Relaxed point defects in Ca4Ba3BrClH12 (P-6)

Each is one defect in a periodic cell, named by the atoms that it adds and removes. Nearby atoms may have rearranged, and its site needn't be the most stable one. Unless it was free, the lattice is the bulk crystal's, which may come from another functional.

Ba in place of one Br atom (Ba10Br2Ca12Cl3H36, charge +2, atomic moments summing to 0.4 μB), loosely relaxed in r2SCAN:
63
Lattice="5.008 -8.6741 0 -5.008 -8.6741 0 0 0 -11.6932" pbc="T T T"
H 1.23 -13.368 -9.956
H -2.114 -11.835 -9.982
H 0.86 -9.62 -10.007
Cl 0.015 -5.784 -9.757
Ca 2.799 -10.908 -9.661
H 3.499 -7.879 -9.713
H -3.521 -7.771 -9.745
H 0.094 -1.71 -9.725
Ca -0.902 -14.266 -9.636
Ca -1.882 -9.492 -9.637
Br 0.005 -11.54 -7.845
H -1.113 -8.273 -7.827
Ba 1.435 -7.846 -7.795
Ba -2.505 -5.971 -7.805
H 2.712 -5.495 -7.804
H -1.604 -3.563 -7.849
Ba 1.056 -3.503 -7.799
H 0.021 -15.07 -7.732
H -3.044 -9.816 -7.721
H 3.041 -9.784 -7.714
Ca 0 -17.34 -7.625
Ca -0.832 -13.891 -5.852
H 1.543 -13.393 -5.857
H -2.351 -11.983 -5.853
Ca 2.443 -11.129 -5.854
Ca -1.585 -9.675 -5.853
H 0.822 -9.312 -5.855
H -3.441 -7.858 -5.853
H 3.528 -7.711 -5.857
Cl -0.004 -5.785 -5.851
H -0.079 -1.751 -5.85
Ca -5.003 -8.666 -4.079
H 0.015 -15.071 -3.975
H -3.04 -9.822 -3.985
H 3.04 -9.78 -3.991
Br 0.015 -11.538 -3.866
H -1.114 -8.269 -3.884
Ba 1.436 -7.845 -3.915
Ba -2.516 -5.971 -3.9
H 2.708 -5.492 -3.905
H -1.609 -3.56 -3.864
Ba 1.05 -3.507 -3.905
Ca -0.905 -14.257 -2.073
Ca -1.872 -9.494 -2.077
Ca 2.795 -10.911 -2.045
H 3.499 -7.872 -1.99
H -3.518 -7.775 -1.966
Cl 0.019 -5.786 -1.952
H 0.085 -1.709 -1.988
H 1.23 -13.365 -1.75
H -2.104 -11.839 -1.727
H 0.849 -9.62 -1.7
H -0.001 -15.059 -0.009
H 2.847 -12.157 -0.003
Ba 0.052 -11.628 -0.003
H -3.013 -9.813 -0.011
H 3.149 -9.78 -0.008
Ca -4.964 -8.666 -0.01
H -1.01 -8.515 -0.008
Ba 1.494 -7.798 -0.009
Ba -2.457 -6.076 -0.008
H 2.831 -5.345 -0.005
Ba 0.997 -3.495 -0.009

Ba in place of one H atom (Ba10Br3Ca12Cl3H35, charge +1), loosely relaxed in r2SCAN:
63
Lattice="5.008 -8.6741 0 -5.008 -8.6741 0 0 0 -11.6932" pbc="T T T"
H 2.771 -5.371 -11.655
Br 0.155 -11.667 -11.561
Ba 1.517 -7.727 -11.65
H -1.627 -3.47 -11.649
H -1.256 -8.325 -11.19
Ba -3.906 -8.437 -10.123
H 1.243 -14.379 -9.744
Ca -0.897 -13.995 -9.721
H -2.421 -11.635 -9.749
Ca 2.779 -10.772 -9.741
Cl 0.084 -5.672 -9.703
H 1.115 -9.259 -9.649
H 3.507 -7.757 -9.558
Ca -1.013 -9.847 -9.478
H -0.134 -1.606 -9.109
H -3.01 -9.594 -7.867
H -1.636 -3.554 -7.857
H 0.089 -15.26 -7.791
Br 0.192 -11.803 -7.831
H 2.812 -5.337 -7.769
H -0.899 -8.378 -7.663
Ba 1.56 -7.663 -7.698
Ba -2.403 -6.055 -7.723
Ba 1.019 -3.423 -7.745
H 2.892 -9.775 -7.584
Ca 4.83 -8.75 -7.278
H -2.331 -11.844 -5.868
H 0.832 -9.317 -5.852
Ca -0.822 -13.859 -5.791
H 1.515 -13.447 -5.793
Ca 2.384 -11.162 -5.81
Ca -1.558 -9.629 -5.768
H -3.475 -7.932 -5.768
Cl 0.037 -5.721 -5.817
H 3.542 -7.624 -5.736
H -0.14 -1.752 -5.745
Ca 4.971 -8.639 -4.079
H 0.028 -14.992 -3.923
Br -0.024 -11.523 -3.889
H -3.035 -9.816 -3.924
H 2.938 -9.774 -3.941
H -1.072 -8.308 -3.921
Ba 1.464 -7.756 -3.902
Ba -2.47 -6.052 -3.899
H 2.735 -5.364 -3.938
H -1.704 -3.592 -3.911
Ba 0.986 -3.47 -3.91
H -0.268 -1.811 -2.297
H -3.397 -7.846 -2.161
H 3.397 -7.493 -2.188
Ca -0.872 -13.853 -2.023
H 1.487 -13.392 -1.994
Ca 2.366 -11.131 -2.028
Ca -1.658 -9.639 -2.041
H -2.35 -11.931 -1.944
H 0.674 -9.216 -1.888
Cl 0.052 -5.755 -1.933
Ca 4.826 -8.686 -1.019
H -3.317 -9.788 -0.443
H 2.963 -9.727 -0.302
H 0.005 -15.258 -0.088
Ba -2.429 -5.915 -0.036
Ba 0.987 -3.443 -0.043

Ba in place of one H atom (Ba10Br3Ca12Cl3H35, charge +3), loosely relaxed in r2SCAN:
63
Lattice="5.008 -8.6741 0 -5.008 -8.6741 0 0 0 -11.6932" pbc="T T T"
Ba 1.446 -7.694 -11.683
H 2.836 -5.446 -11.679
Br 0.278 -11.892 -11.625
H 0.217 -15.385 -11.497
H -1.195 -8.424 -11.321
H 0.057 -1.692 -9.756
H 1.463 -14.365 -9.746
Ca -0.817 -14.112 -9.747
H -2.272 -11.892 -9.749
Ca 2.805 -10.821 -9.748
Ca -0.864 -10.173 -9.75
H 1.132 -9.357 -9.747
Ba -3.397 -8.252 -9.747
H 3.583 -7.945 -9.749
Cl -0.103 -5.701 -9.747
H -1.195 -8.427 -8.172
H 0.216 -15.385 -7.998
Br 0.275 -11.889 -7.867
Ba 1.444 -7.696 -7.811
H 2.836 -5.446 -7.815
Ba 1.052 -3.485 -7.796
H -1.568 -3.43 -7.785
H 2.886 -9.759 -7.652
H -3.247 -9.697 -7.669
Ba -2.459 -5.784 -7.584
Ca 4.747 -8.713 -7.176
H -2.345 -11.857 -5.879
H 0.706 -9.247 -5.937
Ca 2.372 -11.081 -5.757
Ca -1.671 -9.606 -5.755
H -3.492 -7.848 -5.768
Cl 0.058 -5.731 -5.835
Ca -0.894 -13.817 -5.73
H 1.464 -13.359 -5.7
H 3.476 -7.578 -5.729
H -0.2 -1.709 -5.684
Ca -0.045 -17.267 -3.899
H -0.002 -14.961 -3.9
Br -0.064 -11.456 -3.901
H -3.061 -9.768 -3.901
H 2.938 -9.752 -3.899
H -1.095 -8.291 -3.902
Ba 1.433 -7.752 -3.901
Ba -2.487 -6.055 -3.896
H 2.696 -5.334 -3.9
H -1.717 -3.571 -3.901
Ba 0.939 -3.42 -3.903
Ca -0.892 -13.821 -2.069
H 1.462 -13.36 -2.102
H 3.48 -7.581 -2.071
H -0.198 -1.709 -2.116
Ca 2.371 -11.083 -2.044
Ca -1.669 -9.605 -2.047
H -3.495 -7.853 -2.033
Cl 0.059 -5.73 -1.966
H -2.343 -11.858 -1.923
H 0.706 -9.248 -1.864
Ca 4.748 -8.717 -0.619
H 2.883 -9.76 -0.152
Ba -2.459 -5.787 -0.221
H -3.241 -9.7 -0.129
Ba 1.053 -3.487 -0.006
H -1.567 -3.429 -0.016

Ba in place of one H atom (Ba10Br3Ca12Cl3H35, charge -1), loosely relaxed in r2SCAN:
63
Lattice="5.008 -8.6741 0 -5.008 -8.6741 0 0 0 -11.6932" pbc="T T T"
H -3.043 -9.694 -11.467
H 0.233 -15.323 -11.344
H -0.188 -1.803 -10.103
H 1.595 -13.36 -9.959
Ca -1.177 -9.844 -10.009
H 3.476 -7.739 -9.993
Ca 2.584 -11.108 -9.928
H 1.073 -9.388 -9.91
Cl 0.118 -5.639 -9.88
Ca -0.838 -13.878 -9.836
H -2.285 -11.926 -9.83
Ba -4.004 -8.324 -9.12
H -1.305 -8.207 -8.46
Ba -2.421 -5.72 -7.954
H 2.744 -5.279 -7.953
Br 0.103 -11.577 -7.917
Ba 1.463 -7.736 -7.943
Ba 0.968 -3.292 -7.876
H -1.638 -3.329 -7.831
H 0.079 -15.132 -7.612
H 3.075 -9.555 -7.322
H -3.382 -9.679 -7.192
Ca 4.82 -8.458 -6.34
Ca -0.913 -13.786 -5.967
H 3.04 -7.149 -5.991
Cl 0.044 -5.713 -5.959
H 1.53 -13.323 -5.883
H -2.392 -11.919 -5.87
H 0.661 -9.206 -5.932
Ca 2.436 -11.112 -5.827
Ca -1.731 -9.609 -5.699
H -0.191 -1.902 -5.509
H -3.474 -8.316 -5.024
H -0.1 -15.306 -4.137
Ba -2.524 -6.132 -4.06
Br 0.02 -11.561 -3.963
H 3.082 -9.708 -3.961
Ba 1.521 -7.732 -4.013
H 2.764 -5.369 -3.939
H -1.715 -3.61 -3.874
Ba 0.961 -3.559 -3.906
H -1.031 -8.337 -3.822
H -2.917 -10.059 -3.619
Ca -4.839 -8.862 -3.415
Ca -0.869 -13.912 -2.112
H 1.391 -13.615 -2.084
H -2.309 -12.001 -1.996
Ca 2.431 -11.183 -2.028
Ca -1.453 -9.717 -1.983
H 0.949 -9.331 -2.037
H 3.625 -7.667 -1.957
Cl 0.088 -5.815 -2.038
H -3.403 -8.027 -1.883
H -0.166 -1.844 -1.903
Ca 4.876 -8.767 -0.282
Br 0.082 -11.682 -0.157
H 2.905 -9.848 -0.203
H -0.891 -8.43 -0.157
Ba -2.371 -6.099 -0.154
H -1.605 -3.581 -0.177
Ba 1.559 -7.732 -0.101
H 2.864 -5.402 -0.12
Ba 1.07 -3.464 -0.073

Ba in place of one H atom (Ba10Br3Ca12Cl3H35, charge -3, atomic moments summing to 0.7 μB), relaxed in r2SCAN:
63
Lattice="5.008 -8.6741 0 -5.008 -8.6741 0 0 0 -11.6932" pbc="T T T"
H -2.816 -10.301 -11.674
H -1.454 -8.363 -11.677
H 3.013 -9.65 -11.554
H -1.354 -3.358 -11.475
Ca 0.247 -0.983 -10.939
H 1.467 -13.413 -9.684
H -2.175 -12.074 -9.67
Ca -1.589 -9.788 -9.698
H -3.249 -8.126 -9.686
Cl -0.263 -5.734 -9.68
Ca 2.415 -11.098 -9.617
H 0.842 -9.327 -9.616
H 4.086 -7.782 -9.59
Ca -0.83 -13.933 -9.502
H -0.484 -1.705 -9.088
Ba 1.511 -7.638 -7.905
Ba 0.964 -3.487 -7.866
H -1.039 -8.337 -7.752
Ba -2.525 -6.16 -7.771
Br -0.019 -11.551 -7.74
H -3.04 -9.839 -7.733
H 2.83 -9.734 -7.655
H -1.769 -3.63 -7.723
H -0.001 -15.03 -7.62
Ca 4.939 -8.691 -7.617
H 2.754 -5.362 -7.616
H 1.443 -13.441 -5.854
H -2.444 -11.841 -5.861
Ca 2.379 -11.094 -5.895
Ca -1.613 -9.601 -5.861
H 0.793 -9.168 -5.914
Cl -0.081 -5.745 -5.878
H -0.171 -1.738 -5.872
Ca -0.879 -13.842 -5.826
H -3.506 -7.914 -5.837
H 3.553 -7.633 -5.844
H 2.898 -9.834 -4.184
Br 0.015 -11.358 -4.059
H -3.077 -9.818 -3.955
Ca 4.929 -8.73 -4.044
H -1.147 -8.257 -3.978
H 2.727 -5.228 -4.044
H -1.717 -3.571 -4.016
Ba 1.485 -7.662 -3.926
Ba -2.601 -6.04 -3.904
Ba 0.921 -3.474 -3.917
H -0.117 -14.982 -3.825
H 3.357 -8.558 -2.568
Ca -0.685 -13.309 -2.158
H -2.329 -11.779 -2.075
Ca 2.609 -10.802 -2.05
H 0.703 -9.188 -2.119
Cl -0.258 -5.749 -2.062
H -0.089 -1.751 -2.1
H 1.658 -13.114 -2.028
Ca -1.797 -9.573 -1.966
H -3.494 -7.829 -1.983
Ba 3.935 -7.324 -0.632
Br 0.255 -11.201 -0.072
H -1.191 -13.666 -0.015
Ba 0.895 -7.907 -0.004
Ba -2.575 -6.019 -0.026
Ba 1.442 -4.073 -0.009

Ba in place of one H atom (Ba10Br3Ca12Cl3H35, charge +2, atomic moments summing to 0.4 μB), loosely relaxed in r2SCAN:
63
Lattice="5.008 -8.6741 0 -5.008 -8.6741 0 0 0 -11.6932" pbc="T T T"
Ba 1.481 -7.702 -11.652
Br 0.182 -11.717 -11.554
H 2.767 -5.368 -11.643
H -1.626 -3.459 -11.64
H -1.26 -8.358 -11.258
Ba -3.831 -8.4 -10.046
H 1.299 -14.434 -9.76
Ca -0.875 -14.024 -9.731
H -2.428 -11.617 -9.75
Ca 2.749 -10.809 -9.71
H 1.113 -9.272 -9.66
Cl 0.011 -5.686 -9.718
H 3.532 -7.785 -9.632
Ca -0.985 -9.912 -9.5
H -0.123 -1.648 -9.201
H 0.105 -15.318 -7.854
Br 0.229 -11.847 -7.854
H -3.048 -9.637 -7.831
H -0.937 -8.377 -7.752
H 2.822 -5.353 -7.794
H -1.627 -3.543 -7.817
Ba 1.553 -7.663 -7.719
Ba -2.422 -6.021 -7.668
Ba 1.028 -3.446 -7.748
H 2.879 -9.782 -7.598
Ca 4.81 -8.784 -7.276
H -2.317 -11.843 -5.868
H 0.821 -9.303 -5.871
Ca -0.832 -13.855 -5.783
H 1.504 -13.442 -5.775
Ca 2.382 -11.148 -5.79
Ca -1.567 -9.612 -5.773
H -3.483 -7.924 -5.777
Cl 0.045 -5.727 -5.818
H 3.546 -7.637 -5.743
H -0.152 -1.747 -5.732
Ca -0.006 -17.303 -4.082
H 0.019 -14.994 -3.909
Br -0.027 -11.504 -3.892
H -3.03 -9.806 -3.92
H 2.964 -9.755 -3.903
H -1.072 -8.302 -3.902
Ba 1.456 -7.748 -3.896
Ba -2.467 -6.052 -3.906
H 2.732 -5.354 -3.937
H -1.708 -3.581 -3.899
Ba 0.978 -3.458 -3.912
H -3.424 -7.836 -2.151
H -0.245 -1.815 -2.241
H 3.368 -7.462 -2.147
Ca -0.892 -13.822 -2.033
H 1.486 -13.371 -2.03
Ca 2.36 -11.114 -2.029
Ca -1.64 -9.633 -2.042
H -2.357 -11.903 -1.931
H 0.718 -9.229 -1.877
Cl 0.051 -5.734 -1.935
Ca 4.773 -8.676 -0.992
H -3.317 -9.713 -0.415
H 2.966 -9.732 -0.212
H 0.048 -15.277 -0.059
Ba -2.454 -5.843 -0.126
Ba 0.993 -3.421 -0.02

Ba in place of one H atom (Ba10Br3Ca12Cl3H35, charge -2, atomic moments summing to 0.3 μB), relaxed in r2SCAN:
63
Lattice="5.008 -8.6741 0 -5.008 -8.6741 0 0 0 -11.6932" pbc="T T T"
H -2.77 -10.264 -11.673
H 3.031 -9.648 -11.59
Ba 0.949 -7.922 -11.65
Ba -2.627 -6.024 -11.649
H -1.427 -3.407 -11.513
Ca 0.284 -0.956 -10.969
H 1.454 -13.416 -9.663
H -2.203 -12.085 -9.672
Ca -1.573 -9.774 -9.682
H -3.215 -8.099 -9.695
H 4.133 -7.728 -9.7
Cl -0.217 -5.728 -9.707
Ca 2.422 -11.102 -9.624
H 0.861 -9.339 -9.587
Ca -0.821 -13.917 -9.465
H -0.472 -1.693 -9.13
Ba 0.941 -3.461 -7.853
H -3.043 -9.823 -7.752
H -1.04 -8.327 -7.75
Ba 1.468 -7.672 -7.836
Ba -2.532 -6.16 -7.777
Br -0.025 -11.547 -7.734
H 2.849 -9.73 -7.664
Ca 4.936 -8.678 -7.662
H -1.773 -3.634 -7.736
H -0.014 -15.031 -7.626
H 2.718 -5.374 -7.623
H 1.436 -13.445 -5.852
Ca 2.384 -11.107 -5.896
Ca -1.626 -9.611 -5.856
H 0.79 -9.17 -5.905
H -3.51 -7.909 -5.854
H 3.558 -7.631 -5.851
Cl -0.099 -5.731 -5.865
H -0.171 -1.753 -5.879
Ca -0.888 -13.836 -5.831
H -2.453 -11.846 -5.845
H 2.896 -9.85 -4.196
Ca 4.915 -8.746 -4.101
Br 0.033 -11.341 -4.048
H -3.091 -9.813 -3.951
H -1.151 -8.257 -3.983
H 2.737 -5.218 -4.033
Ba 1.484 -7.656 -3.906
Ba -2.587 -6.051 -3.915
H -1.741 -3.575 -3.939
Ba 0.903 -3.479 -3.899
H -0.115 -15.008 -3.775
H 3.366 -8.609 -2.607
Ca -0.748 -13.291 -2.214
H -2.328 -11.742 -2.092
H 0.648 -9.139 -2.094
H 1.512 -13.298 -1.983
Ca 2.611 -10.786 -2.046
Ca -1.784 -9.535 -1.984
H -3.503 -7.776 -1.959
Cl -0.297 -5.782 -1.985
H -0.062 -1.758 -2.028
Ba 3.972 -7.376 -0.71
Br 0.238 -11.19 -0.081
H -0.958 -13.73 -0.02
H -1.427 -8.324 -0.003
Ba 1.452 -3.999 -0.035

Ba in place of one H atom (Ba10Br3Ca12Cl3H35, charge -4, atomic moments summing to 0.3 μB), relaxed in r2SCAN:
63
Lattice="5.008 -8.6741 0 -5.008 -8.6741 0 0 0 -11.6932" pbc="T T T"
H -2.834 -10.33 -11.681
H -1.48 -8.371 -11.681
Ba 0.876 -7.914 -11.661
H 2.978 -9.731 -11.617
H -1.235 -3.327 -11.366
Ca 0.203 -1.122 -10.945
H 1.483 -13.404 -9.688
H -2.157 -12.061 -9.666
Ca -1.611 -9.781 -9.706
H -3.318 -8.136 -9.713
Cl -0.299 -5.746 -9.687
Ca 2.409 -11.099 -9.598
H 0.856 -9.349 -9.599
Ca -0.834 -13.925 -9.47
H 3.955 -7.84 -9.492
H -0.497 -1.719 -9.046
Ba 1.515 -7.616 -7.918
Ba 0.979 -3.508 -7.899
H -1.05 -8.341 -7.769
Ba -2.53 -6.162 -7.778
Br -0.017 -11.539 -7.738
H -3.045 -9.848 -7.746
H -1.77 -3.63 -7.721
H 0.004 -15.034 -7.61
H 2.816 -9.732 -7.647
Ca 4.938 -8.703 -7.608
H 2.765 -5.359 -7.588
H 1.478 -13.401 -5.866
H -2.446 -11.812 -5.873
Ca 2.386 -11.072 -5.891
Ca -1.612 -9.584 -5.865
H 0.783 -9.154 -5.909
Cl -0.088 -5.754 -5.871
H -0.186 -1.738 -5.864
Ca -0.86 -13.821 -5.837
H -3.482 -7.93 -5.848
H 3.548 -7.645 -5.843
H 2.871 -9.797 -4.173
Br 0.011 -11.351 -4.073
H 2.744 -5.226 -4.064
H -0.075 -14.927 -3.976
H -3.065 -9.821 -3.962
Ca 4.951 -8.691 -4.013
H -1.152 -8.246 -3.981
H -1.711 -3.552 -4.046
Ba 1.491 -7.623 -3.9
Ba -2.609 -6.016 -3.884
Ba 0.918 -3.469 -3.925
H 3.392 -8.459 -2.553
Ca -0.668 -13.341 -2.198
H -0.145 -1.743 -2.23
H -2.312 -11.794 -2.084
Ca 2.591 -10.764 -2.091
H 0.697 -9.181 -2.112
H 1.72 -13.007 -2.023
Ca -1.806 -9.584 -1.967
H -3.479 -7.887 -1.994
Cl -0.261 -5.735 -2.047
Ba 3.946 -7.384 -0.484
Br 0.241 -11.2 -0.062
H -1.106 -13.686 -0.016
Ba -2.613 -6.041 -0.036
Ba 1.495 -4.147 -0.004

Ca in place of one Cl atom (Ba9Br3Ca13Cl2H36, charge +1), relaxed in r2SCAN:
63
Lattice="5.008 -8.6741 0 -5.008 -8.6741 0 0 0 -11.6932" pbc="T T T"
H -0.054 -15.072 -11.653
Br -0.032 -11.616 -11.653
H -1.549 -3.8 -11.646
H 3.522 -7.87 -9.75
Ca -0.822 -4.601 -9.756
H -0.305 -2.41 -9.751
Ca -0.996 -13.962 -9.748
H 2.005 -13.43 -9.75
H -2.453 -11.876 -9.748
Ca 2.264 -10.946 -9.749
Ca -1.587 -9.569 -9.747
H 0.786 -9.253 -9.749
H -3.46 -7.924 -9.745
H -1.549 -3.799 -7.858
H -0.052 -15.072 -7.847
Br -0.028 -11.614 -7.844
H 2.96 -9.879 -7.802
H -3.053 -9.688 -7.762
Ba 1.479 -7.738 -7.803
Ca 4.896 -8.672 -7.669
H -1.011 -8.383 -7.721
Ba -2.571 -6.325 -7.671
H 2.756 -5.389 -7.721
Ba 1.189 -3.403 -7.634
H 1.537 -13.447 -5.862
H 0.89 -9.302 -5.855
H 3.574 -7.694 -5.858
Cl -0.002 -5.766 -5.863
Ca -0.811 -13.905 -5.814
Ca 2.439 -11.125 -5.819
Ca -1.523 -9.66 -5.784
H -3.493 -7.929 -5.755
H -0.152 -1.733 -5.845
H -2.284 -11.892 -5.739
H 0.014 -15.025 -3.902
Br 0.087 -11.558 -3.902
H -2.994 -9.841 -3.901
H 3.019 -9.817 -3.902
Ca -4.993 -8.659 -3.9
H -1.011 -8.309 -3.901
Ba 1.534 -7.755 -3.902
Ba -2.477 -6.068 -3.904
H 2.735 -5.371 -3.904
H -1.69 -3.599 -3.901
Ba 0.955 -3.473 -3.904
H -2.282 -11.89 -2.07
H -3.497 -7.924 -2.052
Ca -0.813 -13.905 -1.993
Ca 2.44 -11.126 -1.984
Ca -1.517 -9.658 -2.02
H -0.159 -1.733 -1.956
H 1.535 -13.45 -1.941
H 0.889 -9.303 -1.949
H 3.57 -7.694 -1.948
Cl -0.004 -5.765 -1.942
Ba 1.198 -3.403 -0.177
Ca 4.891 -8.672 -0.137
H -1.009 -8.384 -0.083
Ba -2.573 -6.332 -0.134
H 2.756 -5.388 -0.083
H 2.957 -9.879 -0.001
H -3.055 -9.68 -0.04
Ba 1.477 -7.738 -0.003

Ca in place of one Cl atom (Ba9Br3Ca13Cl2H36, charge +3), loosely relaxed in r2SCAN:
63
Lattice="5.008 -8.6741 0 -5.008 -8.6741 0 0 0 -11.6932" pbc="T T T"
Ca -0.003 -0.004 -11.681
H -0.722 -7.564 -10.982
H 1.896 -5.515 -10.973
H -1.173 -4.274 -10.973
H -2.39 -11.761 -9.751
Ca -1.449 -9.508 -9.75
H 1.035 -9.4 -9.752
H 3.574 -7.889 -9.75
H -3.611 -7.828 -9.751
Ca 0 -5.788 -9.752
Ca -1.064 -13.874 -9.747
H 1.359 -13.539 -9.749
Ca 2.536 -11.327 -9.748
H 0.03 -1.642 -9.749
H -0.721 -7.564 -8.526
H 1.895 -5.517 -8.529
H -1.171 -4.277 -8.527
H -0.432 -15.007 -7.751
Br -0.012 -11.566 -7.78
Ca 5.003 -8.677 -7.818
H 3.19 -10.211 -7.749
H -2.762 -9.471 -7.749
Ba 1.703 -7.976 -7.734
Ba -2.756 -6.153 -7.733
Ba 1.061 -3.223 -7.736
Cl 0.004 -5.791 -6.01
H 1.552 -13.374 -5.812
H -2.34 -12.005 -5.799
H 0.795 -9.316 -5.809
H -3.506 -7.871 -5.779
H 3.559 -7.772 -5.777
H -0.051 -1.7 -5.788
Ca -0.787 -13.872 -5.684
Ca 2.395 -11.095 -5.689
Ca -1.594 -9.728 -5.686
H 0.077 -14.988 -3.902
Br 0.006 -11.565 -3.904
H -3.008 -9.907 -3.901
H 2.937 -9.792 -3.908
Ca 4.992 -8.664 -3.9
H -1.045 -8.361 -3.9
Ba 1.486 -7.704 -3.903
Ba -2.399 -6.089 -3.903
H 2.755 -5.394 -3.903
H -1.707 -3.589 -3.906
Ba 0.917 -3.552 -3.901
Ca -0.786 -13.868 -2.123
Ca 2.4 -11.09 -2.123
Ca -1.592 -9.731 -2.117
H 1.553 -13.372 -1.997
H -2.34 -12.005 -2.007
H 0.796 -9.317 -1.995
H -3.508 -7.871 -2.024
H 3.557 -7.781 -2.031
H -0.06 -1.705 -2.019
Cl 0.002 -5.788 -1.793
H -0.437 -15.008 -0.057
H 3.19 -10.211 -0.055
H -2.761 -9.475 -0.057
Ba 1.708 -7.975 -0.071
Ba -2.758 -6.152 -0.073
Ba 1.061 -3.222 -0.075
Br -0.007 -11.57 -0.027

Ca in place of one Cl atom (Ba9Br3Ca13Cl2H36, charge -1), relaxed in r2SCAN:
63
Lattice="5.008 -8.6741 0 -5.008 -8.6741 0 0 0 -11.6932" pbc="T T T"
H -0.101 -15.094 -11.68
Br 0.008 -11.633 -11.685
H 2.901 -9.855 -11.684
Ba 1.39 -7.674 -11.594
H -1.5 -3.813 -11.625
H -2.364 -11.651 -9.753
Ca -1.599 -9.407 -9.758
H -3.697 -7.974 -9.771
H 3.483 -7.879 -9.757
Ca -1.151 -13.97 -9.746
H 2.031 -13.456 -9.736
Ca 2.276 -11.027 -9.75
H 0.788 -9.34 -9.747
Ca -0.73 -4.708 -9.707
H -0.32 -2.369 -9.734
Ba 1.391 -7.673 -7.902
H -0.104 -15.114 -7.836
Br -0.01 -11.636 -7.813
H 2.877 -9.853 -7.826
H -3.081 -9.604 -7.757
Ca 4.822 -8.706 -7.767
H -1.523 -3.795 -7.821
Ba -2.624 -6.379 -7.676
Ba 1.28 -3.371 -7.659
H -1.029 -8.411 -7.593
H 2.785 -5.381 -7.561
Ca 2.452 -11.118 -5.851
H 0.918 -9.281 -5.851
Cl -0.006 -5.753 -5.864
H -0.199 -1.746 -5.871
Ca -0.774 -13.923 -5.806
H 1.568 -13.425 -5.843
Ca -1.515 -9.665 -5.77
H 3.622 -7.719 -5.811
H -2.235 -11.916 -5.696
H -3.42 -7.959 -5.666
H 0.055 -15.018 -3.903
Br 0.108 -11.544 -3.897
H -2.986 -9.878 -3.902
H 3.025 -9.813 -3.911
Ca -4.971 -8.663 -3.921
H -0.99 -8.328 -3.9
Ba 1.557 -7.753 -3.904
Ba -2.446 -6.067 -3.9
H 2.761 -5.387 -3.899
H -1.672 -3.587 -3.904
Ba 0.968 -3.48 -3.905
H -2.257 -11.917 -2.086
H -3.442 -7.959 -2.122
Ca -0.785 -13.924 -1.987
H 1.574 -13.411 -1.966
Ca 2.453 -11.106 -1.972
Ca -1.529 -9.672 -2.026
H 0.924 -9.281 -1.954
H 3.612 -7.707 -2.005
H -0.188 -1.744 -1.965
Cl 0.003 -5.752 -1.95
H -1.046 -8.407 -0.219
H 2.779 -5.387 -0.218
H -3.086 -9.651 -0.066
Ca 4.841 -8.683 -0.099
Ba -2.615 -6.348 -0.122
Ba 1.237 -3.397 -0.127

Ca in place of one Br atom (Ba9Br2Ca13Cl3H36, charge +1), relaxed in r2SCAN:
63
Lattice="5.008 -8.6741 0 -5.008 -8.6741 0 0 0 -11.6932" pbc="T T T"
H 0.833 -9.777 -10.091
H 1.274 -13.201 -10.001
Cl 0.007 -5.767 -9.772
Ca -0.965 -14.062 -9.705
H -2.281 -11.975 -9.703
Ca -1.791 -9.643 -9.718
H -3.466 -7.832 -9.73
H 3.484 -7.821 -9.717
H 0.03 -1.737 -9.725
Ca 2.794 -10.99 -9.617
H -1.061 -8.318 -7.867
H 0.014 -15.034 -7.799
Br 0.043 -11.536 -7.779
Ba 1.46 -7.828 -7.819
Ba -2.505 -6.038 -7.844
H 2.693 -5.485 -7.765
H -1.636 -3.601 -7.797
Ba 1.009 -3.508 -7.769
H -3.026 -9.829 -7.743
H 3.056 -9.785 -7.729
Ca -4.979 -8.649 -7.698
Ca -0.828 -13.89 -5.852
H 1.567 -13.451 -5.852
Ca -1.576 -9.682 -5.851
H 0.866 -9.277 -5.852
H -3.424 -7.85 -5.851
H 3.543 -7.695 -5.856
H -0.085 -1.709 -5.851
H -2.353 -11.973 -5.848
Ca 2.445 -11.129 -5.85
Cl -0.035 -5.846 -5.85
H -3.024 -9.837 -3.962
H 3.057 -9.781 -3.977
Ca -4.977 -8.652 -4.009
H 0.006 -15.037 -3.908
Br 0.051 -11.536 -3.92
Ba 1.455 -7.831 -3.882
Ba -2.512 -6.029 -3.853
H 2.688 -5.487 -3.938
H -1.638 -3.597 -3.905
Ba 0.998 -3.51 -3.935
H -1.069 -8.314 -3.836
Ca 2.799 -10.98 -2.085
Ca -0.966 -14.068 -1.996
H -2.28 -11.977 -2.006
Ca -1.794 -9.644 -1.989
H -3.469 -7.83 -1.975
H 3.484 -7.826 -1.978
H 0.033 -1.733 -1.981
Cl 0.012 -5.772 -1.928
H 1.267 -13.213 -1.702
H 0.838 -9.77 -1.614
H 0.01 -15.056 -0.002
H 2.811 -12.119 -0.009
Ca 0.5 -11.623 -0.009
H -3.038 -9.774 -0.006
H 3.105 -9.794 -0.003
Ca -4.982 -8.666 -0.003
H -1.044 -8.382 -0.007
Ba 1.468 -7.833 -0.002
Ba -2.478 -6.08 -0.005
H 2.723 -5.553 -0.005
Ba 1.218 -3.496 -0.005
